Relaxed structures from a DFT study of Mg on Ga's site at the threading mixed (a+c) dislocation in GaN (P63mc)

They can include metastable forms and reference structures, such as a clean host or a free molecule. Learned potentials proposed many of the starting structures, and made any amorphous part.

The defect in the dipole's cell (Ga335MgN336, net moment 1 μB), relaxed in r2SCAN:
672
Lattice="19.2073 -19.3712 2.4399 18.9034 19.3712 -3.2153 0 0 10.3674" pbc="T T T"
N 16.952 12 -1.867
N 21.711 9.216 -1.769
N 20.169 11.986 -1.756
N 23.337 11.995 -1.79
N 15.473 14.855 -1.814
N 18.727 14.771 -1.661
Ga 13.677 10.17 -1.552
N 21.922 14.763 -1.637
Ga 28.057 7.439 -1.481
N 17.452 17.575 -1.451
Ga 26.456 10.158 -1.363
N 20.63 17.536 -1.436
Ga 16.893 10.122 -1.274
Ga 15.337 12.955 -1.319
Ga 24.919 7.425 -1.185
Ga 23.302 10.159 -1.173
Ga 24.941 12.913 -1.183
Ga 26.632 4.724 -1.09
Ga 18.549 7.353 -1.135
Ga 21.761 7.389 -1.075
Ga 20.116 10.134 -1.145
Ga 18.574 12.901 -1.129
Ga 21.776 12.907 -1.088
Ga 17.155 15.702 -1.005
Ga 20.34 4.615 -0.902
Ga 23.519 4.649 -0.921
Ga 20.361 15.673 -0.941
Ga 28.58 2.097 -0.774
Ga 32.267 1.195 -0.662
Ga 25.46 1.917 -0.676
Ga 19.085 18.454 -0.72
Ga 35.356 0.974 -0.646
Ga 19.144 1.823 -0.614
Ga 22.304 1.867 -0.619
Ga 30.305 -0.492 -0.488
N 32.584 4.763 -0.447
Ga 21.061 -0.927 -0.286
Ga 24.22 -0.887 -0.309
Ga 27.358 -0.803 -0.32
N 7.08 4.643 -0.284
Ga 34.171 3.814 -0.16
Ga 12.851 0.538 -0.124
N 10.352 4.578 -0.113
N 8.861 7.4 -0.064
Ga 26.213 -3.629 0.03
Ga 9.883 0.841 0.03
Ga 3.571 0.919 0.045
Ga 6.734 0.912 0.036
N 31.309 -4.382 0.119
N 10.523 10.212 0.099
Ga 29.489 -3.549 0.247
N 12.118 7.329 0.22
Ga 16.793 -3.801 0.317
Ga 5.445 3.697 0.258
Ga 8.654 3.665 0.329
Ga 28.022 -6.374 0.36
N 13.713 4.412 0.402
N 29.654 4.72 0.381
N 13.721 10.185 0.421
Mg 31.283 3.525 0.547
Ga 7.21 6.471 0.451
N 28.007 7.446 0.455
Ga 11.926 3.577 0.557
Ga 10.428 6.415 0.638
N 15.329 7.286 0.593
N 26.414 10.174 0.58
N 15.373 12.974 0.648
Ga 31.274 -6.283 0.725
N 12.201 -4.773 0.723
N 16.916 10.126 0.692
Ga 15.396 -6.59 0.828
N 26.614 4.681 0.848
N 18.567 7.333 0.828
N 24.902 7.414 0.761
N 20.116 10.136 0.812
N 23.282 10.165 0.777
N 18.573 12.918 0.831
N 24.897 12.943 0.766
N 10.64 -7.439 0.883
N 17.132 4.506 0.934
Ga 29.64 6.534 0.893
N 21.764 7.375 0.879
Ga 12.081 9.209 0.866
N 21.751 12.928 0.865
N 33.476 -1.63 0.991
N 23.532 4.621 1.03
Ga 13.672 6.291 1.018
N 17.133 15.729 0.956
N 20.325 15.704 1.016
N 20.367 4.582 1.058
Ga 28.029 9.255 1.066
Ga 13.694 12.06 1.071
N 7.551 -7.391 1.239
Ga 13.844 -4.068 1.183
Ga 33.122 -3.521 1.242
N 28.622 1.988 1.175
Ga 15.276 9.177 1.19
N 19.043 18.493 1.233
Ga 12.274 -6.586 1.331
N 9.224 -4.666 1.266
N 35.345 1.035 1.316
N 32.178 1.438 1.282
N 19.171 1.78 1.345
N 22.334 1.833 1.339
N 25.49 1.872 1.283
Ga 26.518 6.528 1.335
Ga 16.933 11.984 1.349
N 30.298 -0.543 1.442
N 16.015 1.635 1.359
Ga 28.243 3.842 1.435
Ga 16.953 6.402 1.409
Ga 18.511 9.201 1.407
Ga 24.884 9.247 1.35
Ga 23.342 11.991 1.443
Ga 15.45 14.804 1.396
Ga 10.694 -9.242 1.502
N 6.159 -4.609 1.495
Ga 23.378 6.48 1.532
Ga 21.719 9.226 1.461
Ga 20.158 11.978 1.47
N 11.203 -1.985 1.563
N 24.247 -0.925 1.646
N 27.378 -0.855 1.631
Ga 15.616 3.506 1.598
Ga 20.193 6.452 1.557
Ga 18.704 14.746 1.56
Ga 21.904 14.746 1.592
N 8.058 -1.85 1.681
N 14.767 -1.364 1.707
N 17.907 -1.059 1.728
N 21.085 -0.966 1.671
Ga 35.146 -0.85 1.734
Ga 25.151 3.736 1.703
Ga 9.164 -6.506 1.78
Ga 10.83 -3.824 1.847
N 4.896 -1.832 1.756
N 12.834 0.568 1.806
Ga 18.816 3.653 1.754
Ga 22.004 3.699 1.782
N 34.106 3.883 1.792
Ga 17.43 17.536 1.775
Ga 20.603 17.513 1.791
Ga 32.118 -0.553 1.878
N 19.875 -3.752 2.023
N 23.035 -3.713 1.95
N 26.244 -3.674 1.992
N 3.593 0.943 2
N 6.757 0.94 1.991
N 9.897 0.882 1.982
Ga 27.133 1.033 2.012
Ga 30.269 1.38 2.043
N 23.073 -14.723 2.116
Ga 7.766 -3.709 2.133
Ga 17.673 0.827 2.111
Ga 20.808 0.909 2.088
Ga 23.966 0.95 2.061
Ga 33.848 2.032 2.108
N 19.909 -14.72 2.179
N 24.828 -11.966 2.248
N 21.623 -6.487 2.189
N 24.817 -6.458 2.174
N 29.512 -3.559 2.195
N 5.468 3.721 2.216
N 21.63 -11.979 2.262
N 23.269 -9.224 2.258
N 26.487 -9.195 2.319
N 28.058 -6.396 2.326
N 16.771 -3.883 2.254
Ga 4.631 -3.692 2.252
Ga 14.655 0.576 2.254
N 8.684 3.7 2.292
N 16.807 -14.656 2.357
N 18.473 -11.966 2.417
N 20.091 -9.246 2.353
N 18.471 -6.54 2.369
Ga 19.558 -1.886 2.445
Ga 22.719 -1.841 2.392
Ga 25.881 -1.793 2.39
Ga 29.044 -1.676 2.372
Ga 12.882 -1.405 2.407
Ga 9.707 -1.004 2.384
Ga 6.521 -0.931 2.448
N 7.232 6.49 2.411
Ga 19.615 -18.453 2.514
Ga 16.394 -2.037 2.535
Ga 3.348 -0.923 2.484
N 11.959 3.597 2.515
N 30.939 3.833 2.527
N 16.93 -9.259 2.609
N 10.463 6.433 2.605
Ga 21.48 -15.683 2.715
N 15.318 -11.943 2.731
N 31.34 -6.286 2.704
Ga 21.493 -4.623 2.692
Ga 24.67 -4.584 2.672
Ga 11.564 1.7 2.714
Ga 2.044 1.849 2.725
Ga 8.385 1.818 2.723
Ga 5.213 1.851 2.706
Ga 18.345 -15.674 2.822
Ga 23.222 -12.906 2.846
Ga 23.237 -7.371 2.844
N 15.336 -6.56 2.767
Ga 27.927 -4.496 2.801
Ga 32.593 4.729 2.782
N 29.527 6.552 2.84
N 12.116 9.202 2.839
Ga 20.059 -12.917 2.929
Ga 21.694 -10.153 2.932
Ga 24.873 -10.124 2.909
Ga 20.087 -7.411 2.947
Ga 26.442 -7.325 2.901
Ga 18.388 -4.686 2.858
Ga 7.098 4.616 2.938
Ga 28.084 -10.11 3.035
N 13.779 -9.24 3.002
N 13.725 -3.779 3
N 13.734 6.301 2.996
N 27.965 9.248 3.009
N 13.716 12.071 3.045
Ga 18.547 -10.163 3.107
Ga 29.678 -7.269 3.14
Ga 10.359 4.533 3.099
Ga 16.927 -12.881 3.151
N 12.197 -11.901 3.192
Ga 16.963 -7.444 3.228
N 33.113 -3.521 3.195
Ga 8.85 7.382 3.152
N 15.306 9.175 3.162
N 12.211 -6.527 3.27
Ga 15.316 -4.723 3.326
N 26.445 6.489 3.282
N 24.85 9.233 3.297
Ga 10.488 10.198 3.31
N 16.953 11.997 3.316
Ga 15.401 -10.157 3.431
N 10.636 -9.21 3.442
Ga 31.359 -4.421 3.357
N 28.075 3.742 3.378
N 16.978 6.381 3.375
Ga 12.079 7.302 3.429
N 18.524 9.197 3.369
N 21.71 9.216 3.415
N 20.17 11.985 3.427
N 23.337 11.996 3.393
N 15.478 14.845 3.367
Ga 13.798 -12.875 3.547
N 15.541 3.522 3.532
N 20.179 6.428 3.514
N 23.337 6.448 3.484
N 18.728 14.769 3.522
N 21.922 14.762 3.546
Ga 13.757 4.421 3.641
Ga 29.642 4.789 3.575
Ga 13.677 10.168 3.632
Ga 13.836 -7.449 3.664
N 9.104 -6.464 3.723
N 35.107 -0.813 3.685
N 18.768 3.622 3.712
N 21.946 3.655 3.736
N 25.063 3.679 3.65
Ga 28.036 7.46 3.696
N 20.631 17.535 3.747
N 17.453 17.57 3.733
N 10.734 -3.739 3.783
N 32.081 -0.546 3.809
Ga 15.295 7.293 3.804
Ga 26.449 10.166 3.819
Ga 12.264 -10.123 3.862
Ga 16.893 10.12 3.909
Ga 15.339 12.95 3.864
Ga 12.348 -4.729 3.968
N 20.755 0.86 4.042
N 23.908 0.896 4.016
N 27.09 0.978 3.972
N 30.291 1.389 3.973
Ga 18.547 7.352 4.048
Ga 24.912 7.427 3.997
Ga 20.115 10.134 4.039
Ga 23.3 10.16 4.01
Ga 24.939 12.916 4
Ga 10.707 -7.421 4.126
N 7.7 -3.66 4.079
N 17.624 0.788 4.061
N 33.839 2.094 4.052
Ga 17.085 4.557 4.148
Ga 26.607 4.72 4.087
Ga 21.758 7.39 4.108
Ga 18.574 12.899 4.055
Ga 21.775 12.907 4.095
N 4.58 -3.654 4.203
Ga 33.461 -1.718 4.209
N 14.619 0.55 4.187
Ga 17.155 15.698 4.178
Ga 20.361 15.672 4.243
N 22.669 -1.892 4.347
N 25.836 -1.847 4.345
N 28.982 -1.744 4.323
N 12.827 -1.327 4.343
N 9.647 -0.952 4.344
Ga 20.335 4.614 4.282
Ga 23.507 4.649 4.263
N 19.508 -1.939 4.399
N 3.297 -0.883 4.438
N 6.463 -0.884 4.404
Ga 28.58 2.115 4.424
N 19.627 -18.419 4.471
Ga 7.579 -7.393 4.478
Ga 9.254 -4.693 4.509
N 16.392 -2.113 4.486
Ga 35.339 0.98 4.538
Ga 25.457 1.916 4.511
Ga 19.085 18.452 4.462
N 21.445 -4.663 4.644
N 24.645 -4.617 4.632
Ga 32.212 1.271 4.573
Ga 15.989 1.711 4.581
Ga 19.143 1.823 4.57
Ga 22.303 1.867 4.565
N 21.49 -15.659 4.669
Ga 6.154 -4.625 4.73
Ga 30.309 -0.488 4.717
N 11.501 1.783 4.673
N 1.998 1.888 4.678
N 5.169 1.891 4.661
N 8.346 1.867 4.679
N 32.544 4.778 4.749
N 18.33 -15.639 4.773
N 23.231 -12.889 4.801
N 23.22 -7.385 4.798
N 18.315 -4.74 4.803
N 27.924 -4.54 4.772
Ga 11.15 -2.072 4.796
N 20.052 -12.9 4.879
N 21.682 -10.15 4.883
N 24.881 -10.12 4.867
N 20.045 -7.429 4.895
N 26.449 -7.339 4.865
Ga 8.027 -1.884 4.908
Ga 14.737 -1.283 4.945
Ga 17.886 -0.997 4.95
Ga 21.061 -0.927 4.897
Ga 24.221 -0.889 4.874
Ga 27.359 -0.805 4.862
N 7.079 4.643 4.9
N 28.109 -10.109 5.001
Ga 4.868 -1.855 4.984
Ga 34.155 3.802 5.018
N 16.902 -12.857 5.095
N 18.515 -10.16 5.052
N 29.715 -7.284 5.113
Ga 12.851 0.538 5.06
N 10.352 4.578 5.07
N 8.861 7.4 5.119
Ga 18.091 -17.5 5.23
N 16.9 -7.469 5.171
Ga 23.011 -3.678 5.178
Ga 26.214 -3.63 5.215
Ga 9.883 0.841 5.214
Ga 3.569 0.919 5.228
Ga 6.733 0.912 5.219
Ga 23.103 -14.75 5.346
N 15.202 -4.811 5.264
N 31.312 -4.387 5.305
Ga 19.862 -3.712 5.256
N 10.522 10.213 5.282
Ga 19.945 -14.754 5.413
N 15.353 -10.155 5.373
Ga 21.622 -6.462 5.421
Ga 24.8 -6.43 5.4
Ga 29.492 -3.548 5.435
Ga 5.443 3.697 5.441
N 12.117 7.329 5.403
N 13.741 -12.817 5.501
Ga 21.657 -11.99 5.495
Ga 24.837 -11.976 5.474
Ga 23.274 -9.215 5.488
Ga 26.473 -9.189 5.541
Ga 28.023 -6.374 5.545
Ga 16.793 -3.8 5.5
Ga 8.653 3.665 5.512
N 29.541 4.82 5.496
Ga 16.835 -14.7 5.601
Ga 20.116 -9.239 5.589
N 13.763 -7.476 5.604
Ga 18.494 -6.511 5.609
N 13.712 4.413 5.586
Ga 7.209 6.471 5.634
N 27.979 7.476 5.639
N 13.721 10.184 5.605
Ga 18.518 -11.987 5.655
Ga 11.925 3.577 5.741
N 12.196 -10.126 5.803
Ga 16.979 -9.268 5.848
Ga 10.427 6.415 5.822
N 15.328 7.286 5.777
N 26.404 10.186 5.764
N 15.375 12.97 5.832
Ga 31.274 -6.287 5.91
N 12.201 -4.77 5.906
Ga 31.191 4.109 5.889
N 24.892 7.42 5.944
N 16.916 10.125 5.875
N 24.894 12.947 5.949
Ga 15.386 -11.971 5.962
Ga 15.397 -6.588 6.011
N 26.598 4.694 6.032
N 18.566 7.332 6.012
Ga 12.08 9.209 6.05
N 20.115 10.136 5.996
N 23.278 10.168 5.961
N 18.573 12.917 6.015
N 21.75 12.928 6.049
N 10.639 -7.433 6.066
N 17.132 4.506 6.118
Ga 29.606 6.622 6.1
N 21.761 7.376 6.062
N 17.134 15.725 6.139
Ga 13.84 -9.268 6.244
N 33.476 -1.654 6.172
N 20.366 4.582 6.242
N 23.526 4.623 6.214
Ga 13.672 6.291 6.201
N 20.325 15.703 6.199
Ga 28.017 9.28 6.256
Ga 13.693 12.059 6.255
Ga 12.255 -11.919 6.434
N 7.548 -7.386 6.421
N 9.224 -4.664 6.449
Ga 13.845 -4.065 6.366
Ga 33.126 -3.535 6.42
N 28.65 2.034 6.373
Ga 15.276 9.177 6.374
N 19.044 18.491 6.416
Ga 12.274 -6.584 6.514
N 35.367 1.025 6.494
N 32.254 1.332 6.507
N 16.015 1.635 6.542
N 19.172 1.78 6.529
N 22.336 1.834 6.523
N 25.498 1.877 6.468
Ga 26.502 6.539 6.522
Ga 24.879 9.252 6.535
Ga 16.934 11.982 6.533
N 30.286 -0.499 6.636
Ga 28.208 3.866 6.646
Ga 16.952 6.402 6.593
Ga 18.51 9.201 6.591
Ga 21.717 9.227 6.645
Ga 23.34 11.993 6.627
Ga 15.452 14.797 6.58
Ga 10.688 -9.235 6.683
N 6.159 -4.607 6.678
N 11.203 -1.984 6.747
Ga 20.191 6.452 6.741
Ga 23.373 6.482 6.718
Ga 20.158 11.977 6.654
Ga 18.705 14.744 6.744
N 24.247 -0.924 6.829
N 27.376 -0.848 6.809
Ga 15.616 3.506 6.782
Ga 21.904 14.746 6.776
N 4.896 -1.832 6.94
N 8.058 -1.849 6.865
N 14.767 -1.364 6.891
N 17.907 -1.059 6.912
N 21.086 -0.966 6.854
Ga 35.142 -0.855 6.912
Ga 18.815 3.652 6.938
Ga 25.141 3.738 6.888
Ga 9.162 -6.502 6.963
Ga 10.83 -3.823 7.031
N 12.835 0.569 6.989
Ga 22.001 3.699 6.966
N 34.146 3.872 6.952
Ga 17.433 17.532 6.955
Ga 20.604 17.511 6.974
N 23.036 -3.711 7.134
Ga 32.106 -0.578 7.053
N 18.046 -17.456 7.182
N 19.876 -3.751 7.207
N 26.245 -3.669 7.177
N 3.596 0.942 7.183
N 6.758 0.94 7.174
N 9.898 0.883 7.165
Ga 23.973 0.952 7.243
Ga 27.162 1.04 7.182
Ga 30.391 1.558 7.239
N 23.069 -14.723 7.3
Ga 7.766 -3.708 7.316
Ga 17.674 0.827 7.295
Ga 20.81 0.91 7.272
Ga 33.87 2.024 7.282
N 19.899 -14.719 7.362
N 21.629 -11.979 7.446
N 24.828 -11.966 7.432
N 23.269 -9.223 7.442
N 21.624 -6.487 7.372
N 24.818 -6.457 7.357
N 16.772 -3.883 7.438
Ga 4.63 -3.692 7.435
N 29.515 -3.548 7.381
Ga 14.656 0.576 7.437
N 5.47 3.721 7.399
N 16.782 -14.651 7.542
N 20.092 -9.246 7.536
N 26.488 -9.193 7.503
N 28.059 -6.392 7.51
Ga 29.051 -1.652 7.545
N 8.685 3.7 7.475
N 18.472 -11.966 7.6
N 18.473 -6.539 7.553
Ga 19.558 -1.885 7.628
Ga 22.72 -1.84 7.576
Ga 25.884 -1.786 7.573
Ga 12.882 -1.404 7.591
Ga 9.707 -1.003 7.568
Ga 6.521 -0.93 7.632
N 7.233 6.491 7.595
Ga 19.609 -18.45 7.698
Ga 16.394 -2.036 7.719
Ga 3.348 -0.923 7.667
N 11.959 3.598 7.699
N 31.074 3.724 7.695
N 16.933 -9.256 7.791
N 10.464 6.434 7.789
Ga 21.474 -15.682 7.898
N 15.327 -11.935 7.907
N 15.338 -6.559 7.95
N 31.34 -6.286 7.888
Ga 21.494 -4.623 7.876
Ga 24.671 -4.581 7.855
Ga 11.565 1.7 7.898
Ga 2.048 1.848 7.907
Ga 8.386 1.819 7.906
Ga 5.214 1.852 7.89
Ga 18.332 -15.671 8.003
Ga 23.221 -12.906 8.03
Ga 23.238 -7.37 8.027
Ga 18.389 -4.685 8.041
Ga 27.93 -4.489 7.983
Ga 32.693 4.689 8.034
N 29.556 6.514 8.039
N 12.117 9.203 8.022
Ga 20.058 -12.917 8.113
Ga 21.695 -10.152 8.116
Ga 24.874 -10.123 8.093
Ga 20.087 -7.41 8.131
Ga 26.443 -7.323 8.085
Ga 7.1 4.616 8.122
Ga 28.084 -10.109 8.219
N 13.783 -9.237 8.185
N 13.726 -3.778 8.184
N 13.735 6.301 8.18
N 27.973 9.234 8.197
N 13.716 12.074 8.229
Ga 16.931 -12.88 8.339
Ga 18.549 -10.162 8.291
Ga 29.678 -7.268 8.323
Ga 10.359 4.534 8.283
Ga 8.85 7.383 8.336
N 15.306 9.176 8.346
N 12.19 -11.887 8.377
Ga 16.965 -7.442 8.412
N 33.119 -3.533 8.378
N 12.212 -6.525 8.454
Ga 15.317 -4.721 8.51
Ga 31.358 -4.418 8.538
N 26.453 6.489 8.464
N 24.852 9.232 8.481
Ga 10.489 10.199 8.494
Ga 15.408 -10.146 8.617
N 10.632 -9.203 8.625
N 28.137 3.771 8.589
N 16.979 6.382 8.559
Ga 12.079 7.302 8.613
N 18.524 9.198 8.553
Ga 13.821 -12.798 8.742
N 15.542 3.522 8.716
N 20.182 6.428 8.698
N 23.342 6.449 8.668
Ga 13.838 -7.445 8.848
N 25.084 3.684 8.834
Ga 13.758 4.421 8.825
Ga 29.771 4.736 8.787
N 9.102 -6.461 8.907
N 35.107 -0.82 8.865
N 18.771 3.622 8.896
N 21.953 3.657 8.92
Ga 12.263 -10.103 9.048
N 10.734 -3.738 8.967
N 32.072 -0.597 8.994
Ga 15.295 7.293 8.987
N 27.089 0.978 9.142
Ga 12.349 -4.727 9.152
N 17.625 0.788 9.244
N 20.756 0.861 9.225
N 23.91 0.898 9.199
N 30.321 1.399 9.19
N 33.867 2.081 9.231
Ga 10.707 -7.414 9.311
N 7.699 -3.658 9.262
Ga 17.086 4.557 9.331
N 4.579 -3.653 9.387
Ga 33.471 -1.743 9.387
N 14.619 0.55 9.37
N 22.669 -1.89 9.53
N 25.836 -1.844 9.529
N 28.974 -1.742 9.502
N 12.827 -1.326 9.527
N 9.647 -0.951 9.527
N 19.508 -1.939 9.583
N 3.298 -0.883 9.621
N 6.463 -0.884 9.588
N 19.635 -18.422 9.653
Ga 7.576 -7.385 9.664
Ga 9.254 -4.69 9.693
N 16.392 -2.114 9.67
N 21.445 -4.662 9.828
N 24.645 -4.616 9.815
Ga 15.99 1.711 9.765
N 5.17 1.891 9.845
N 21.496 -15.66 9.851
Ga 6.153 -4.622 9.914
N 11.502 1.784 9.856
N 2.002 1.888 9.861
N 8.346 1.867 9.863
N 18.346 -15.642 9.952
N 23.232 -12.889 9.985
N 23.22 -7.385 9.982
N 26.449 -7.338 10.049
N 18.314 -4.741 9.986
N 27.922 -4.54 9.954
Ga 11.15 -2.072 9.98
N 20.054 -12.9 10.062
N 21.683 -10.149 10.067
N 24.881 -10.119 10.051
N 20.045 -7.428 10.078
Ga 8.027 -1.883 10.092
Ga 14.737 -1.284 10.129
Ga 17.886 -0.998 10.134
N 18.516 -10.16 10.235
N 28.109 -10.109 10.185
Ga 4.868 -1.854 10.168
N 16.906 -12.857 10.28
N 29.715 -7.283 10.297
Ga 18.101 -17.504 10.41
N 16.9 -7.471 10.355
N 15.202 -4.812 10.447
Ga 19.862 -3.712 10.439
Ga 23.011 -3.677 10.361
Ga 23.106 -14.75 10.529
Ga 19.954 -14.754 10.597
N 15.354 -10.161 10.557
Ga 21.622 -6.462 10.605
Ga 24.8 -6.43 10.583
N 13.753 -12.842 10.673
Ga 21.658 -11.99 10.679
Ga 24.838 -11.975 10.658
Ga 23.274 -9.214 10.671
Ga 26.474 -9.189 10.725
Ga 16.858 -14.704 10.781
Ga 18.521 -11.986 10.84
Ga 20.117 -9.239 10.773
N 13.764 -7.479 10.788
Ga 18.494 -6.512 10.794
N 12.2 -10.138 10.986
Ga 16.979 -9.27 11.035
Ga 15.389 -11.977 11.159
Ga 13.841 -9.272 11.43
Ga 12.28 -11.933 11.625
N 18.058 -17.459 12.365
